Relaxed point defects in CaO (Fm-3m)

Each is one defect in a periodic cell, named by the atoms that it adds and removes. Nearby atoms may have rearranged, and its site needn't be the most stable one. Unless it was free, the lattice is the bulk crystal's, which may come from another functional.

Sn in place of one Ca atom (Ca26O27Sn, charge +2), loosely relaxed in r2SCAN:
54
Lattice="-7.1919 0 7.1919 0 7.1919 7.1919 -7.1919 7.1919 0" pbc="T T T"
O -7.189 7.192 2.144
Ca -4.787 2.403 2.398
O -2.386 2.388 2.383
O -4.801 4.804 2.383
Ca -2.401 4.789 2.399
O -4.802 2.389 4.8
Ca -2.401 2.403 4.784
O -7.19 4.801 4.797
Ca -4.787 4.789 4.784
O -2.387 4.803 4.8
O -9.579 7.192 4.798
Ca -7.189 7.191 4.797
O -4.799 7.192 4.797
O -7.191 9.581 4.799
O -7.19 2.15 7.187
Ca -4.778 2.41 7.188
O -9.578 4.803 7.189
Ca -7.187 4.806 7.187
O -4.798 4.8 7.186
Ca -2.407 4.781 7.189
O -12.231 7.191 7.187
Ca -9.576 7.194 7.188
O -7.19 7.192 7.185
Ca -4.804 7.189 7.188
O -2.148 7.193 7.187
O -9.58 9.582 7.187
Ca -7.192 9.579 7.189
O -4.801 9.58 7.188
O -7.188 12.233 7.187
Ca -7.19 2.412 9.6
O -7.19 4.802 9.577
Ca -11.97 7.191 9.598
O -9.58 7.192 9.577
Ca -7.19 7.192 9.574
O -4.8 7.192 9.577
Ca -2.41 7.192 9.599
O -11.994 9.58 9.576
Ca -9.593 9.594 9.589
O -7.19 9.582 9.578
Ca -11.979 11.981 9.59
O -9.578 11.995 9.577
Ca -7.189 11.972 9.597
Ca -7.19 4.781 11.968
Ca -9.6 7.192 11.968
Ca -4.778 7.192 11.968
Ca -11.98 9.595 11.978
O -9.578 9.58 11.99
Ca -7.191 9.602 11.969
O -11.994 11.996 11.991
Ca -9.593 11.981 11.979
O -7.189 7.192 12.223
Sn -7.19 7.192 14.375
Ca -9.602 9.604 14.378
Ca -11.969 11.972 14.379

Sn in place of one Ca atom (Ca63O64Sn), relaxed in r2SCAN:
128
Lattice="-9.5892 0 9.5892 0 9.5892 9.5892 -9.5892 9.5892 0" pbc="T T T"
Ca -2.404 2.404 0
Ca -4.794 4.795 -0.001
Ca -7.185 7.186 0
Sn -9.589 9.589 0.005
O -2.394 2.394 2.393
Ca -7.192 4.794 2.396
O -4.795 4.795 2.397
O -7.195 7.196 2.393
O -9.59 9.588 2.479
Ca -4.795 0 4.794
O -4.795 2.399 4.793
Ca -2.398 2.398 4.795
Ca -9.589 4.795 4.794
O -7.191 4.795 4.793
Ca -4.794 4.795 4.793
O -2.398 4.795 4.793
Ca 0 4.795 4.794
Ca -11.986 7.192 4.796
O -9.589 7.188 4.797
Ca -7.192 7.192 4.795
O -4.794 7.192 4.793
O -11.991 9.59 4.797
Ca -9.589 9.59 4.817
O -7.187 9.589 4.797
Ca -4.794 9.59 4.794
O -9.589 11.992 4.797
Ca -7.192 11.987 4.795
O -7.195 2.394 7.194
Ca -4.793 2.397 7.191
Ca -11.986 4.797 7.191
O -9.589 4.799 7.185
Ca -7.192 4.796 7.191
O -4.794 4.795 7.19
Ca -2.397 4.794 7.191
Ca -14.383 7.193 7.191
O -11.987 7.193 7.191
Ca -9.59 7.193 7.19
O -7.193 7.193 7.191
Ca -4.797 7.192 7.191
O -2.394 7.196 7.195
O -14.379 9.59 7.185
Ca -11.986 9.59 7.19
O -9.589 9.59 7.194
Ca -7.192 9.589 7.191
O -4.798 9.59 7.186
O -11.986 11.987 7.191
Ca -9.589 11.987 7.191
O -7.192 11.986 7.191
Ca -4.796 11.987 7.191
O -9.589 14.38 7.186
Ca -7.192 14.382 7.191
Ca -7.185 2.405 9.589
O -9.588 2.491 9.59
O -11.992 4.798 9.588
Ca -9.589 4.822 9.588
O -7.187 4.8 9.588
Ca -4.795 4.795 9.588
O -14.38 7.187 9.588
Ca -11.987 7.192 9.589
O -9.59 7.198 9.587
Ca -7.193 7.193 9.588
O -4.8 7.187 9.588
Ca -2.405 7.184 9.59
O -16.688 9.59 9.59
Ca -14.357 9.589 9.588
O -11.981 9.589 9.587
Ca -9.589 9.59 9.587
O -7.197 9.59 9.588
Ca -4.821 9.59 9.588
O -2.49 9.588 9.59
O -14.379 11.992 9.588
Ca -11.986 11.986 9.588
O -9.589 11.982 9.588
Ca -7.192 11.988 9.588
O -4.798 11.992 9.588
O -11.992 14.379 9.588
Ca -9.589 14.358 9.588
O -7.186 14.381 9.588
O -9.59 16.689 9.59
Ca -9.589 2.406 11.992
Ca -11.987 4.797 11.985
O -9.589 4.799 11.991
Ca -7.192 4.797 11.985
Ca -14.382 7.192 11.985
O -11.986 7.193 11.985
Ca -9.589 7.192 11.984
O -7.192 7.193 11.985
Ca -4.796 7.192 11.985
Ca -16.773 9.59 11.992
O -14.38 9.59 11.991
Ca -11.987 9.59 11.984
O -9.589 9.589 11.979
Ca -7.193 9.59 11.985
O -4.799 9.59 11.991
Ca -2.407 9.59 11.992
O -16.784 11.984 11.983
Ca -14.382 11.987 11.985
O -11.986 11.987 11.985
Ca -9.589 11.986 11.985
O -7.192 11.987 11.985
Ca -4.796 11.987 11.985
O -14.384 14.384 11.986
Ca -11.986 14.383 11.985
O -9.589 14.379 11.991
O -11.983 16.785 11.984
Ca -9.589 16.772 11.992
Ca -11.986 7.193 14.382
O -9.589 7.186 14.377
Ca -7.192 7.192 14.381
O -11.993 9.59 14.377
Ca -9.59 9.59 14.354
O -7.186 9.589 14.378
O -14.384 11.988 14.383
Ca -11.986 11.987 14.381
O -9.589 11.993 14.378
Ca -7.192 11.986 14.381
O -16.78 14.384 14.383
Ca -14.384 14.384 14.383
O -11.987 14.384 14.383
O -14.384 16.781 14.383
O -9.588 9.59 16.678
Ca -9.59 7.188 16.772
Ca -11.991 9.59 16.773
Ca -7.186 9.589 16.773
O -11.983 11.984 16.784
Ca -9.589 11.992 16.773
O -14.384 14.384 16.779
O -16.785 16.784 16.785

Sn in place of one Ca atom (Ca63O64Sn, charge +1, atomic moments summing to 0.9 μB), relaxed in r2SCAN:
128
Lattice="-9.5892 0 9.5892 0 9.5892 9.5892 -9.5892 9.5892 0" pbc="T T T"
Sn 0 0 0.002
Ca -2.411 2.412 0
Ca -4.795 4.795 0
Ca -7.177 7.177 -0.001
O -9.59 9.59 2.333
Ca -2.412 0 2.411
Ca -4.795 2.399 2.399
O -2.391 2.391 2.39
Ca 0 2.412 2.411
Ca -7.19 4.795 2.399
O -4.795 4.795 2.395
Ca -2.399 4.795 2.399
Ca -9.59 7.178 2.411
O -7.199 7.199 2.39
Ca -4.795 7.19 2.399
Ca -7.177 9.59 2.411
Ca -4.795 0 4.794
Ca -7.19 2.399 4.794
O -4.795 2.396 4.794
Ca -2.399 2.399 4.795
Ca -9.589 4.795 4.794
O -7.193 4.795 4.794
Ca -4.795 4.795 4.794
O -2.396 4.795 4.794
Ca 0 4.795 4.794
O -9.589 7.199 4.786
Ca -7.19 7.19 4.794
O -4.795 7.194 4.794
Ca -2.399 7.19 4.794
O -11.98 9.59 4.786
Ca -9.589 9.589 4.811
O -7.199 9.589 4.786
Ca -4.794 9.589 4.794
O -9.589 11.98 4.786
Ca -7.179 0 7.177
Ca -9.589 2.41 7.178
O -7.199 2.391 7.198
Ca -4.794 2.399 7.19
O -9.589 4.787 7.198
Ca -7.19 4.795 7.189
O -4.794 4.795 7.193
Ca -2.399 4.795 7.19
O -11.988 7.19 7.189
Ca -9.589 7.192 7.192
O -7.19 7.19 7.19
Ca -4.794 7.19 7.189
O -2.39 7.199 7.198
Ca 0 7.179 7.177
O -14.392 9.589 7.198
Ca -11.986 9.589 7.192
O -9.589 9.589 7.187
Ca -7.192 9.59 7.192
O -4.787 9.589 7.198
Ca -2.41 9.589 7.178
O -11.988 11.988 7.19
Ca -9.589 11.986 7.192
O -7.19 11.989 7.189
O -9.589 14.391 7.198
O -9.59 2.338 9.59
Ca -7.179 2.411 9.589
O -11.98 4.787 9.589
Ca -9.589 4.812 9.589
O -7.198 4.787 9.589
Ca -4.795 4.795 9.589
O -14.391 7.198 9.589
Ca -11.986 7.193 9.589
O -9.589 7.188 9.589
Ca -7.192 7.192 9.589
O -4.787 7.199 9.589
Ca -2.411 7.179 9.589
O -16.841 9.589 9.589
Ca -14.366 9.589 9.589
O -11.991 9.59 9.589
Ca -9.589 9.589 9.589
O -7.187 9.589 9.589
Ca -4.812 9.589 9.589
O -2.337 9.59 9.59
O -14.392 11.98 9.589
Ca -11.986 11.987 9.589
O -9.589 11.991 9.589
Ca -7.193 11.986 9.589
O -4.787 11.98 9.589
O -11.98 14.392 9.589
Ca -9.589 14.366 9.589
O -7.198 14.391 9.589
O -9.589 16.842 9.589
O -9.589 4.787 11.98
O -11.989 7.19 11.988
Ca -9.589 7.193 11.986
O -7.19 7.19 11.988
O -14.391 9.589 11.98
Ca -11.986 9.589 11.986
O -9.589 9.59 11.99
Ca -7.192 9.589 11.986
O -4.787 9.59 11.98
O -16.788 11.98 11.979
Ca -14.384 11.988 11.988
O -11.988 11.988 11.988
Ca -9.589 11.986 11.986
O -7.19 11.989 11.988
Ca -16.779 14.384 11.988
O -14.384 14.384 11.984
Ca -11.988 14.384 11.988
O -9.589 14.392 11.979
Ca -14.384 16.779 11.988
O -11.98 16.788 11.979
O -9.589 7.198 14.391
O -11.98 9.589 14.391
Ca -9.589 9.589 14.366
O -7.198 9.589 14.391
Ca -16.779 11.989 14.383
O -14.384 11.985 14.384
Ca -11.988 11.988 14.383
O -9.589 11.981 14.391
O -16.783 14.384 14.383
Ca -14.384 14.384 14.383
O -11.985 14.384 14.384
Ca -16.779 16.779 14.383
O -14.384 16.783 14.383
Ca -11.988 16.779 14.383
O -9.589 9.589 16.836
Ca -14.384 11.988 16.779
O -11.979 11.979 16.788
Ca -16.779 14.384 16.779
O -14.384 14.384 16.782
Ca -11.988 14.384 16.779
O -16.788 16.788 16.787
Ca -14.384 16.779 16.779

Sn in place of one Ca atom (Ca26O27Sn, charge +2), relaxed in HSE06:
54
Lattice="-7.1919 0 7.1919 0 7.1919 7.1919 -7.1919 7.1919 0" pbc="T T T"
O -7.19 7.192 2.141
Ca -4.786 2.404 2.399
O -2.385 2.387 2.381
O -4.802 4.804 2.382
Ca -2.401 4.788 2.399
O -4.802 2.387 4.8
Ca -2.402 2.404 4.782
O -7.19 4.803 4.799
Ca -4.786 4.788 4.782
O -2.385 4.804 4.8
O -9.577 7.192 4.799
Ca -7.189 7.191 4.816
O -4.801 7.192 4.799
O -7.19 9.58 4.799
O -7.191 2.145 7.188
Ca -4.779 2.41 7.187
O -9.577 4.804 7.187
Ca -7.188 4.823 7.187
O -4.8 4.802 7.186
Ca -2.408 4.781 7.188
O -12.237 7.191 7.188
Ca -9.559 7.194 7.188
O -7.19 7.192 7.186
Ca -4.821 7.19 7.188
O -2.143 7.193 7.188
O -9.579 9.581 7.186
Ca -7.191 9.561 7.188
O -4.802 9.579 7.187
O -7.189 12.239 7.187
Ca -7.19 2.411 9.599
O -7.189 4.803 9.576
Ca -11.97 7.191 9.599
O -9.578 7.192 9.576
Ca -7.19 7.192 9.557
O -4.801 7.192 9.576
Ca -2.409 7.192 9.599
O -11.995 9.579 9.574
Ca -9.594 9.596 9.59
O -7.19 9.58 9.576
Ca -11.978 11.98 9.59
O -9.577 11.997 9.575
Ca -7.189 11.973 9.598
Ca -7.19 4.78 11.968
Ca -9.601 7.192 11.969
Ca -4.778 7.192 11.968
Ca -11.978 9.596 11.976
O -9.577 9.579 11.991
Ca -7.19 9.603 11.969
O -11.994 11.996 11.991
Ca -9.594 11.98 11.976
O -7.189 7.192 12.231
Sn -7.19 7.192 14.378
Ca -9.601 9.604 14.378
Ca -11.97 11.972 14.378

Sn in place of one Ca atom (Ca26O27Sn, charge +1, atomic moments summing to 0.9 μB), relaxed in HSE06:
54
Lattice="-7.1919 0 7.1919 0 7.1919 7.1919 -7.1919 7.1919 0" pbc="T T T"
O -7.191 7.192 2.303
O -2.391 2.394 2.373
O -4.795 4.799 2.373
O -4.799 2.389 4.782
Ca -2.4 2.402 4.773
O -7.189 4.799 4.78
Ca -4.789 4.789 4.773
O -2.389 4.801 4.783
O -9.582 7.193 4.781
Ca -7.189 7.192 4.786
O -4.796 7.189 4.781
O -7.192 9.585 4.781
O -7.187 2.325 7.176
Ca -4.776 2.414 7.175
O -9.585 4.796 7.176
Ca -7.192 4.803 7.173
O -4.798 4.801 7.173
Ca -2.412 4.778 7.175
O -12.058 7.195 7.174
Ca -9.579 7.189 7.174
O -7.19 7.192 7.173
Ca -4.801 7.194 7.174
O -2.322 7.188 7.175
O -9.581 9.583 7.173
Ca -7.188 9.581 7.174
O -4.795 9.587 7.175
O -7.193 12.06 7.174
Ca -7.191 2.411 9.586
Ca -9.587 4.794 9.575
O -7.187 4.798 9.567
Ca -4.787 4.79 9.573
Ca -11.971 7.191 9.586
O -9.585 7.194 9.567
Ca -7.191 7.191 9.563
O -4.797 7.19 9.567
Ca -2.411 7.194 9.586
O -11.991 9.583 9.568
Ca -9.591 9.594 9.573
O -7.191 9.585 9.568
Ca -4.791 9.59 9.575
O -9.579 11.994 9.568
Ca -7.187 11.972 9.585
Ca -7.189 4.782 11.954
Ca -9.599 7.193 11.955
O -7.189 7.192 12.035
Ca -4.778 7.19 11.955
Ca -11.983 9.589 11.967
O -9.583 9.585 11.974
Ca -7.191 9.602 11.956
O -11.989 11.99 11.974
Ca -9.589 11.985 11.968
Sn -7.19 7.191 14.369
Ca -9.599 9.6 14.365
Ca -11.973 11.975 14.365

Sn in place of one Ca atom (Ca26O27Sn), relaxed in HSE06:
54
Lattice="-7.1919 0 7.1919 0 7.1919 7.1919 -7.1919 7.1919 0" pbc="T T T"
O -2.394 2.394 2.378
O -4.796 4.796 2.377
O -7.188 7.193 2.446
O -4.793 2.396 4.775
Ca -2.393 2.396 4.779
O -7.188 4.793 4.778
Ca -4.791 4.797 4.777
O -2.391 4.796 4.774
O -9.59 7.192 4.777
Ca -7.192 7.19 4.786
O -4.793 7.194 4.776
O -7.188 9.589 4.776
Ca -4.784 2.405 7.173
O -7.185 2.475 7.177
O -9.587 4.795 7.171
Ca -7.19 4.806 7.176
O -4.791 4.792 7.174
Ca -2.403 4.787 7.171
O -11.91 7.195 7.179
Ca -9.577 7.192 7.175
O -7.19 7.193 7.172
Ca -4.803 7.19 7.174
O -2.471 7.187 7.179
O -9.589 9.591 7.174
Ca -7.189 9.579 7.174
O -4.792 9.588 7.172
O -7.194 11.911 7.18
Ca -7.19 2.41 9.579
Ca -9.588 4.794 9.567
O -7.191 4.795 9.576
Ca -4.795 4.796 9.569
Ca -11.972 7.192 9.58
O -9.587 7.191 9.574
Ca -7.189 7.192 9.556
O -4.791 7.192 9.574
Ca -2.405 7.19 9.581
O -11.986 9.588 9.571
Ca -9.587 9.587 9.57
O -7.19 9.59 9.573
Ca -4.794 9.589 9.568
O -9.588 11.986 9.569
Ca -7.192 11.976 9.582
O -7.191 7.191 11.879
Ca -7.189 4.789 11.965
Ca -9.592 7.19 11.965
Ca -4.79 7.193 11.964
Ca -11.984 9.59 11.969
O -9.584 9.586 11.972
Ca -7.188 9.592 11.963
O -11.985 11.99 11.971
Ca -9.584 11.987 11.967
Sn -7.19 7.191 14.374
Ca -9.593 9.597 14.367
Ca -11.977 11.978 14.366
